Relaxed structures from a DFT study of these cases:
- the reaction Ga(OiPr)2* + F* + iPrOH(g) → Ga(OiPr)3* + HF(g) at a top Ga atom (originally bonded to 3 F and 2 O) on fluorinated β-Ga2O3(010), with 11.6 F per nm²
- the reaction Ga(OiPr)3* → Ga vacancy + Ga(OiPr)3(g) at a top Ga atom (originally bonded to 3 F and 2 O) on fluorinated β-Ga2O3(010), with 11.6 F per nm²
- the reaction Ga* + 3 F* → Ga vacancy + GaF3(g) at a top Ga atom (originally bonded to 3 F and 2 O) on fluorinated β-Ga2O3(010), with 11.6 F per nm²
- the reaction Ga* + 3 F* + 3 iPrOH(g) → Ga vacancy + Ga(OiPr)3(g) + 3 HF(g) at a top Ga atom (originally bonded to 3 F and 2 O) on fluorinated β-Ga2O3(010), with 11.6 F per nm²
- the vacancy left by removing a top Ga atom (originally bonded to 3 F and 2 O) and 3 F on fluorinated β-Ga2O3(010), with 11.6 F per nm²
- a top Ga atom (originally bonded to 3 F and 2 O) carrying 2 OiPr (the surface has 2 F fewer) on fluorinated β-Ga2O3(010), with 11.6 F per nm²
- a top Ga atom (originally bonded to 3 F and 2 O) carrying 3 OiPr (the surface has 3 F fewer) on fluorinated β-Ga2O3(010), with 11.6 F per nm²

They can include metastable forms and reference structures, such as a clean host or a free molecule. Learned potentials proposed many of the starting structures, and made any amorphous part.

A slab (C9F29Ga48H21O59), relaxed in r2SCAN+rVV10 with the first 48 atoms held:
166
Lattice="11.595 0 0 -2.9132 11.8541 0 0 0 30" pbc="T T F"
F 0.421 1.846 6.002
F 6.207 1.847 6.006
F 2.45 10.017 6.001
F 8.243 10.016 6
F 1.438 5.93 6.186
F 7.235 5.929 6.186
F 4.337 5.929 6.371
F 10.134 5.93 6.371
Ga 0.072 5.023 7.224
Ga 5.868 5.022 7.224
Ga 2.802 6.839 7.224
Ga 8.6 6.838 7.224
F 1.545 0.019 7.572
F 7.342 0.02 7.572
Ga 1.18 1.976 7.566
Ga 6.975 1.976 7.567
O 1.456 3.825 7.609
F 4.438 3.794 7.647
O 7.253 3.825 7.608
F 10.237 3.793 7.646
O 1.418 8.035 7.608
O 7.216 8.034 7.609
F -1.565 8.067 7.646
F 4.232 8.066 7.645
Ga 1.692 9.885 7.566
Ga 7.489 9.884 7.566
F 1.327 11.842 7.574
F 7.126 11.844 7.573
O 0.003 5.939 8.832
O 2.871 5.923 8.832
O 5.801 5.938 8.832
O 8.669 5.922 8.832
O 2.711 2.022 8.922
O 8.508 2.022 8.923
Ga 2.882 4.02 8.894
Ga 8.68 4.019 8.893
Ga -0.009 7.841 8.893
Ga 5.79 7.84 8.894
O 0.161 9.838 8.921
O 5.959 9.839 8.92
Ga 4.268 1.071 9.055
Ga 10.066 1.071 9.054
O 0.104 1.823 9.086
O 5.9 1.823 9.087
O 2.77 10.037 9.085
O 8.567 10.038 9.085
Ga -1.396 10.79 9.053
Ga 4.402 10.79 9.053
Ga -0.028 4.848 10.319
Ga 5.762 4.851 10.32
Ga 2.905 6.997 10.34
Ga 8.707 7.017 10.319
O 4.156 3.982 10.378
O 9.955 3.982 10.374
O -1.281 7.896 10.381
O 4.506 7.89 10.377
Ga 1.363 1.852 10.541
O 1.543 3.853 10.457
O 7.337 3.858 10.469
O 1.341 8.011 10.477
O 7.129 8.011 10.468
O 10.062 0.047 10.576
O 4.268 0.065 10.607
Ga 7.133 1.858 10.556
Ga 1.539 10.01 10.569
Ga 7.334 9.993 10.563
O -1.395 11.787 10.59
O 4.418 11.798 10.587
O 2.8 2.072 11.942
Ga 2.982 4.06 11.903
Ga 8.788 4.095 11.889
O 0.074 5.877 11.857
O 5.869 5.89 11.856
O 2.83 5.978 11.892
O 8.611 6.013 11.872
Ga -0.098 7.782 11.895
Ga 5.669 7.793 11.89
O 0.161 1.982 12.037
O 8.594 2.1 11.965
O 0.102 9.759 12.001
O 5.882 9.763 11.995
Ga 10.159 1.091 12.092
O 5.968 1.956 12.062
O 2.708 9.916 12.088
O 8.506 9.869 12.083
Ga -1.481 10.75 12.124
Ga 4.319 10.784 12.135
Ga 4.365 1.06 12.191
O 4.264 4.095 13.373
O 10.025 4.152 13.371
Ga 0.086 4.852 13.384
Ga 5.878 4.88 13.38
Ga 8.635 7.019 13.406
O -1.312 7.734 13.406
O 4.452 7.714 13.403
Ga 1.427 1.912 13.493
Ga 7.255 1.918 13.526
O 1.647 3.921 13.482
O 7.432 3.941 13.511
Ga 2.839 6.912 13.471
O 1.436 0.001 13.59
O 7.287 0.02 13.615
O 10.13 0.011 13.576
O 1.315 7.915 13.584
O 7.076 7.969 13.57
Ga 1.469 9.973 13.59
Ga 7.243 9.97 13.573
O 4.349 0.017 13.722
O 2.839 2.041 14.703
F 5.752 2.103 14.725
O 8.674 2.139 14.815
F -0.109 2.208 14.757
F 3.018 9.707 14.791
O 0.034 9.757 14.839
F 8.819 9.753 14.839
Ga 3.276 3.816 14.921
Ga 8.938 3.981 14.874
F 0.135 5.909 14.885
F 5.87 5.946 14.886
F 8.584 5.946 14.902
Ga -0.191 7.901 14.892
Ga 5.558 7.951 14.877
O 5.798 9.794 14.856
F 2.912 5.773 14.986
Ga 10.066 0.958 15.162
Ga -1.326 10.999 15.221
Ga 4.409 11.017 15.253
Ga 4.263 0.981 15.389
F 11.512 0.071 16.018
F 8.795 0.049 16.241
O 5.898 0.032 16.263
O 2.788 0.043 16.418
O 4.099 3.162 16.451
F 9.587 4.101 16.498
F 4.901 7.784 16.502
H 6.5 4.546 16.603
F -0.694 7.747 16.564
H 6.672 2.82 17.008
H 1.361 9.967 17.106
H 4.335 5.778 17.22
C 6.279 3.78 17.35
H 2.985 9.324 17.405
H 0.706 1.536 17.553
C 4.781 3.701 17.593
H 2.271 2.35 17.698
C 2.247 10.064 17.731
C 2.831 11.461 17.655
C 2.393 0.205 17.82
H -2.281 10.792 17.774
C 4.171 5.025 17.992
H -0.752 9.911 18.026
H 5.059 0.34 18.086
C 1.67 1.515 18.056
H 4.853 10.804 18.083
H 3.097 4.917 18.164
C -1.298 10.829 18.25
H 7.504 0.689 18.32
H 6.803 4.059 18.266
H 3.326 0.221 18.385
H 4.597 2.97 18.396
C 4.135 11.559 18.417
H 1.979 9.827 18.764
H 4.629 5.397 18.912
H 1.504 1.643 19.129
H -1.474 10.862 19.327
H 3.933 11.363 19.473

A slab (C9F29Ga48H21O59), relaxed in r2SCAN+rVV10 with the first 48 atoms held:
166
Lattice="11.595 0 0 -2.9132 11.8541 0 0 0 30" pbc="T T F"
F 0.421 1.846 6.002
F 6.207 1.847 6.006
F 2.45 10.017 6.001
F 8.243 10.016 6
F 1.438 5.93 6.186
F 7.235 5.929 6.186
F 4.337 5.929 6.371
F 10.134 5.93 6.371
Ga 0.072 5.023 7.224
Ga 5.868 5.022 7.224
Ga 2.802 6.839 7.224
Ga 8.6 6.838 7.224
F 1.545 0.019 7.572
F 7.342 0.02 7.572
Ga 1.18 1.976 7.566
Ga 6.975 1.976 7.567
O 1.456 3.825 7.609
F 4.438 3.794 7.647
O 7.253 3.825 7.608
F 10.237 3.793 7.646
O 1.418 8.035 7.608
O 7.216 8.034 7.609
F -1.565 8.067 7.646
F 4.232 8.066 7.645
Ga 1.692 9.885 7.566
Ga 7.489 9.884 7.566
F 1.327 11.842 7.574
F 7.126 11.844 7.573
O 0.003 5.939 8.832
O 2.871 5.923 8.832
O 5.801 5.938 8.832
O 8.669 5.922 8.832
O 2.711 2.022 8.922
O 8.508 2.022 8.923
Ga 2.882 4.02 8.894
Ga 8.68 4.019 8.893
Ga -0.009 7.841 8.893
Ga 5.79 7.84 8.894
O 0.161 9.838 8.921
O 5.959 9.839 8.92
Ga 4.268 1.071 9.055
Ga 10.066 1.071 9.054
O 0.104 1.823 9.086
O 5.9 1.823 9.087
O 2.77 10.037 9.085
O 8.567 10.038 9.085
Ga -1.396 10.79 9.053
Ga 4.402 10.79 9.053
Ga -0.017 4.85 10.322
Ga 5.747 4.848 10.324
Ga 2.909 6.996 10.336
Ga 8.716 7.02 10.315
O 4.149 3.967 10.4
O 9.958 3.986 10.368
O -1.277 7.9 10.379
O 4.513 7.887 10.371
Ga 1.373 1.856 10.543
Ga 7.125 1.862 10.543
O 1.545 3.848 10.454
O 7.331 3.847 10.48
O 1.345 8.013 10.47
O 7.13 8.003 10.467
O 10.056 0.039 10.565
O 4.284 0.088 10.62
Ga 1.528 10.022 10.561
Ga 7.328 9.987 10.557
O -1.395 11.791 10.584
O 4.414 11.808 10.59
O 8.637 2.097 11.938
Ga 8.805 4.114 11.876
O 0.051 5.87 11.863
O 5.846 5.858 11.874
O 2.834 5.979 11.879
O 8.59 6.008 11.863
Ga -0.082 7.785 11.895
Ga 5.683 7.781 11.884
O 0.164 1.974 12.033
O 2.797 2.061 11.96
Ga 2.961 4.06 11.952
O 0.103 9.787 11.976
O 5.882 9.777 11.979
Ga 10.198 1.056 12.084
O 5.99 1.949 12.127
O 2.696 9.946 12.074
O 8.496 9.877 12.074
Ga -1.487 10.75 12.118
Ga 4.316 10.779 12.135
Ga 4.359 1.073 12.219
O 4.463 7.765 13.35
Ga 7.413 1.888 13.424
O 9.991 4.164 13.394
Ga 0.074 4.849 13.401
Ga 5.807 4.836 13.392
Ga 2.835 6.978 13.425
Ga 8.625 7.025 13.392
O -1.338 7.766 13.372
Ga 1.404 1.909 13.514
O 1.61 3.895 13.45
O 7.376 3.888 13.542
O 4.216 4.005 13.458
O 1.275 7.941 13.512
O 7.066 7.968 13.539
O 7.268 0.022 13.635
O 10.097 0.002 13.58
Ga 1.46 9.993 13.573
Ga 7.232 9.956 13.563
O -1.509 11.839 13.589
O 4.412 0.062 13.776
F -0.178 2.203 14.749
F 3.028 9.631 14.699
O 2.74 1.952 14.783
O 8.647 2.127 14.827
F 8.784 9.741 14.842
O 0.014 9.776 14.79
Ga 8.882 3.994 14.884
F 0.102 5.949 14.871
F 3.001 5.935 14.878
F 5.902 5.945 14.856
F 8.573 5.957 14.883
Ga -0.215 7.916 14.858
Ga 5.536 7.918 14.858
O 5.8 9.769 14.856
Ga 3.211 3.719 15.053
Ga 10.053 0.937 15.176
Ga -1.372 10.983 15.225
Ga 4.404 10.949 15.253
Ga 4.159 0.882 15.496
O 4.817 2.651 15.903
F 11.511 0.066 16.031
H 6.522 3.787 16.035
F 8.785 0.043 16.245
O 2.948 11.664 16.262
F 2.325 4.145 16.505
F 4.93 7.748 16.499
F -0.82 7.817 16.501
O -0.16 11.783 16.479
F 9.332 4.104 16.57
C 5.8 3.339 16.736
H 4.602 5.165 16.853
H 1.139 9.802 16.909
H 7.109 1.662 17.116
H 2.669 8.917 17.081
C 5.124 4.458 17.499
C 2.044 9.707 17.502
H 0.838 1.568 17.62
H 4.758 10.071 17.632
C 2.809 11.016 17.581
C 6.558 2.422 17.661
H 2.436 2.274 17.808
C 2.406 0.107 17.896
H -2.362 10.845 17.888
H 5.884 5.026 18.039
C 1.788 1.464 18.143
H -0.903 9.836 18.068
H 7.276 3.019 18.225
H 4.403 4.053 18.212
C 4.164 10.787 18.217
H 2.263 11.742 18.185
C -1.365 10.79 18.33
H 3.358 0.047 18.427
H 5.872 1.947 18.368
H 4.733 11.702 18.351
H 1.764 9.398 18.512
H 1.609 1.588 19.213
H 4.014 10.313 19.189
H -1.495 10.815 19.414

A slab (C9F29Ga48H21O59), relaxed in r2SCAN+rVV10 with the first 48 atoms held:
166
Lattice="11.595 0 0 -2.9132 11.8541 0 0 0 30" pbc="T T F"
F 0.421 1.846 6.002
F 6.207 1.847 6.006
F 2.45 10.017 6.001
F 8.243 10.016 6
F 1.438 5.93 6.186
F 7.235 5.929 6.186
F 4.337 5.929 6.371
F 10.134 5.93 6.371
Ga 0.072 5.023 7.224
Ga 5.868 5.022 7.224
Ga 2.802 6.839 7.224
Ga 8.6 6.838 7.224
F 1.545 0.019 7.572
F 7.342 0.02 7.572
Ga 1.18 1.976 7.566
Ga 6.975 1.976 7.567
O 1.456 3.825 7.609
F 4.438 3.794 7.647
O 7.253 3.825 7.608
F 10.237 3.793 7.646
O 1.418 8.035 7.608
O 7.216 8.034 7.609
F -1.565 8.067 7.646
F 4.232 8.066 7.645
Ga 1.692 9.885 7.566
Ga 7.489 9.884 7.566
F 1.327 11.842 7.574
F 7.126 11.844 7.573
O 0.003 5.939 8.832
O 2.871 5.923 8.832
O 5.801 5.938 8.832
O 8.669 5.922 8.832
O 2.711 2.022 8.922
O 8.508 2.022 8.923
Ga 2.882 4.02 8.894
Ga 8.68 4.019 8.893
Ga -0.009 7.841 8.893
Ga 5.79 7.84 8.894
O 0.161 9.838 8.921
O 5.959 9.839 8.92
Ga 4.268 1.071 9.055
Ga 10.066 1.071 9.054
O 0.104 1.823 9.086
O 5.9 1.823 9.087
O 2.77 10.037 9.085
O 8.567 10.038 9.085
Ga -1.396 10.79 9.053
Ga 4.402 10.79 9.053
Ga -0.03 4.845 10.318
Ga 5.761 4.845 10.318
Ga 2.904 7.014 10.315
Ga 8.71 7.01 10.319
O 4.156 3.97 10.385
O 9.956 3.97 10.374
O -1.284 7.892 10.376
O 4.512 7.892 10.37
O 1.543 3.848 10.475
O 7.333 3.846 10.47
O 1.335 8.016 10.461
O 7.134 8.007 10.469
O 4.266 0.082 10.616
O 10.066 0.057 10.582
Ga 1.35 1.86 10.564
Ga 7.128 1.853 10.563
Ga 1.523 10.022 10.555
Ga 7.331 10.001 10.561
O -1.401 11.801 10.586
O 4.415 11.798 10.588
Ga 2.993 4.075 11.914
Ga 8.78 4.076 11.885
O 0.061 5.868 11.857
O 5.861 5.865 11.862
O 2.819 5.991 11.855
O 8.602 5.988 11.86
Ga -0.101 7.79 11.888
Ga 5.69 7.78 11.877
O 2.796 2.082 11.995
O 8.587 2.09 11.977
O 0.08 9.79 11.967
O 5.884 9.767 11.984
Ga 10.167 1.093 12.107
O 0.177 1.974 12.084
O 5.962 1.955 12.087
O 2.697 9.913 12.061
O 8.501 9.876 12.08
Ga -1.496 10.773 12.124
Ga 4.311 10.772 12.127
Ga 4.358 1.062 12.214
O 4.196 4.127 13.431
O 10.015 4.132 13.377
Ga 0.067 4.859 13.386
Ga 5.833 4.858 13.391
Ga 2.82 7.041 13.363
Ga 8.619 7 13.388
O -1.347 7.742 13.374
O 4.482 7.73 13.36
Ga 7.238 1.894 13.548
O 1.622 3.918 13.549
O 7.399 3.921 13.533
O 1.236 7.947 13.47
O 7.065 7.947 13.547
Ga 1.473 1.897 13.565
Ga 7.225 9.948 13.558
Ga 1.431 9.97 13.55
O 4.359 11.845 13.624
O 7.203 11.844 13.578
O -1.476 11.85 13.617
O 4.339 0.006 13.74
F 3.011 9.607 14.68
O 2.891 2.072 14.83
F 5.743 2.055 14.804
O 8.675 2.122 14.814
F -0.105 2.165 14.81
O 0.009 9.74 14.807
F 8.792 9.704 14.828
Ga 3.079 3.941 14.942
Ga 8.912 3.972 14.861
F 0.062 5.921 14.883
F 5.889 5.909 14.907
F 8.591 5.941 14.889
F 2.765 6.074 14.877
Ga -0.231 7.894 14.859
Ga 5.549 7.896 14.873
O 5.806 9.746 14.868
Ga 10.049 0.921 15.169
Ga -1.377 10.94 15.226
Ga 4.403 10.926 15.232
Ga 4.249 0.875 15.457
F 8.546 11.847 16.034
F 8.753 0.041 16.243
O 2.977 11.631 16.277
H 3.332 4.306 16.405
O -0.205 11.795 16.437
F 9.39 4.101 16.548
F 4.959 7.722 16.523
F -0.773 7.768 16.527
H 6.558 3.906 16.699
H 7.032 2.199 16.78
H 1.266 9.666 16.889
H 2.861 8.907 17.098
O 4.436 1.975 17.176
C 6.598 3.017 17.345
H 1.971 2.227 17.538
C 2.163 9.642 17.505
C 2.804 11.014 17.593
H 0.495 1.275 17.735
C 2.327 0.116 17.833
C 5.201 2.751 17.759
H -2.263 10.6 17.804
H 4.818 10.255 17.856
C 1.524 1.386 18.066
H -0.699 9.823 18.133
H 2.14 11.694 18.129
H 7.221 3.298 18.193
C -1.298 10.717 18.307
C 4.125 10.956 18.334
H 7.518 0.077 18.397
H 3.268 0.204 18.377
H 1.884 9.312 18.509
H 4.901 4.554 18.827
C 4.684 3.49 18.945
H 1.515 1.611 19.136
H 3.618 3.329 19.078
H 3.946 10.579 19.344
H -1.51 10.792 19.376
H 5.232 3.159 19.833

A slab (C9F29Ga48H21O59), relaxed in r2SCAN+rVV10 with the first 48 atoms held:
166
Lattice="11.595 0 0 -2.9132 11.8541 0 0 0 30" pbc="T T F"
F 0.421 1.846 6.002
F 6.207 1.847 6.006
F 2.45 10.017 6.001
F 8.243 10.016 6
F 1.438 5.93 6.186
F 7.235 5.929 6.186
F 4.337 5.929 6.371
F 10.134 5.93 6.371
Ga 0.072 5.023 7.224
Ga 5.868 5.022 7.224
Ga 2.802 6.839 7.224
Ga 8.6 6.838 7.224
F 1.545 0.019 7.572
F 7.342 0.02 7.572
Ga 1.18 1.976 7.566
Ga 6.975 1.976 7.567
O 1.456 3.825 7.609
F 4.438 3.794 7.647
O 7.253 3.825 7.608
F 10.237 3.793 7.646
O 1.418 8.035 7.608
O 7.216 8.034 7.609
F -1.565 8.067 7.646
F 4.232 8.066 7.645
Ga 1.692 9.885 7.566
Ga 7.489 9.884 7.566
F 1.327 11.842 7.574
F 7.126 11.844 7.573
O 0.003 5.939 8.832
O 2.871 5.923 8.832
O 5.801 5.938 8.832
O 8.669 5.922 8.832
O 2.711 2.022 8.922
O 8.508 2.022 8.923
Ga 2.882 4.02 8.894
Ga 8.68 4.019 8.893
Ga -0.009 7.841 8.893
Ga 5.79 7.84 8.894
O 0.161 9.838 8.921
O 5.959 9.839 8.92
Ga 4.268 1.071 9.055
Ga 10.066 1.071 9.054
O 0.104 1.823 9.086
O 5.9 1.823 9.087
O 2.77 10.037 9.085
O 8.567 10.038 9.085
Ga -1.396 10.79 9.053
Ga 4.402 10.79 9.053
Ga -0.036 4.841 10.309
Ga 5.769 4.838 10.301
Ga 2.905 7.017 10.321
Ga 8.715 7.015 10.32
O 4.164 3.961 10.358
O 9.954 3.966 10.372
O -1.28 7.902 10.377
O 4.511 7.898 10.375
O 1.541 3.842 10.457
O 7.332 3.839 10.469
O 1.344 8.027 10.472
O 7.136 8.012 10.466
O 10.067 0.05 10.578
O 4.263 0.092 10.632
Ga 1.35 1.843 10.561
Ga 7.126 1.844 10.573
Ga 1.53 10.034 10.572
Ga 7.336 9.998 10.564
O -1.395 11.792 10.59
O 4.417 11.79 10.592
Ga 2.981 4.065 11.845
O 0.069 5.886 11.828
O 5.87 5.876 11.83
Ga 8.777 4.065 11.888
O 2.828 5.985 11.863
O 8.609 5.988 11.856
Ga -0.089 7.803 11.891
Ga 5.691 7.785 11.88
O 2.795 2.077 12.011
O 8.588 2.081 11.972
O 0.095 9.785 11.995
O 5.881 9.76 11.998
Ga 10.158 1.085 12.106
O 5.969 1.937 12.098
O 0.171 1.966 12.069
O 8.509 9.876 12.083
O 2.685 9.956 12.095
Ga -1.485 10.769 12.135
Ga 4.318 10.785 12.148
Ga 4.363 1.054 12.255
O 4.248 4.106 13.329
Ga 5.887 4.856 13.34
O 1.61 3.947 13.443
O 10.02 4.133 13.364
Ga 0.045 4.889 13.357
Ga 2.83 6.986 13.404
Ga 8.633 6.993 13.389
O -1.319 7.708 13.385
O 4.482 7.677 13.387
O 7.435 3.922 13.503
O 1.277 7.907 13.524
O 7.077 7.943 13.537
O 1.455 0.004 13.619
Ga 1.434 1.895 13.559
Ga 7.234 1.887 13.581
Ga 1.46 10.019 13.617
Ga 7.24 9.953 13.568
O 7.215 11.847 13.582
O 4.378 11.839 13.651
O 4.32 0.071 13.835
Ga 3.072 3.937 14.733
F 3.026 9.592 14.687
F 5.773 2.132 14.805
O 8.682 2.128 14.82
F -0.112 2.198 14.775
O 0.012 9.727 14.806
F 8.805 9.706 14.822
O 2.788 2.172 14.916
Ga 8.937 3.967 14.872
F 2.859 5.836 14.941
F 0.138 5.893 14.883
F 5.932 5.899 14.855
F 8.603 5.936 14.89
Ga -0.205 7.886 14.871
Ga 5.581 7.891 14.872
O 5.828 9.73 14.879
Ga 10.059 0.934 15.177
Ga -1.366 10.947 15.238
Ga 4.442 10.927 15.276
Ga 4.259 0.948 15.616
H 4.703 4.181 15.812
F 11.486 0.025 16.013
F 8.82 0.021 16.248
O 3.06 11.599 16.313
O -0.23 11.794 16.438
F 9.548 4.112 16.507
F 4.916 7.636 16.483
F -0.736 7.706 16.53
C 4.429 4.221 16.885
H 1.302 9.737 16.979
H 6.145 2.955 17.141
H 3.349 4.167 17.092
O 4.396 1.849 17.203
H 4.782 5.207 17.192
H 2.864 8.918 17.185
C 5.111 3 17.519
C 2.2 9.686 17.592
C 2.899 11.032 17.65
H -2.293 10.517 17.736
H 0.54 1.213 17.818
H 2.071 2.117 17.828
H 4.891 10.207 17.878
C -0.582 11.843 17.86
H -0.739 9.676 17.963
C 1.553 1.242 18.213
C -1.313 10.565 18.225
H 2.28 11.766 18.167
H 3.287 0.022 18.38
H 7.649 0.041 18.413
C 4.229 10.933 18.366
H 1.913 9.376 18.6
C 5.146 3.151 19.032
H 1.495 1.327 19.301
H 5.703 4.041 19.33
H -1.505 10.541 19.3
H 4.13 3.218 19.427
H 4.06 10.569 19.381
H 5.629 2.277 19.471
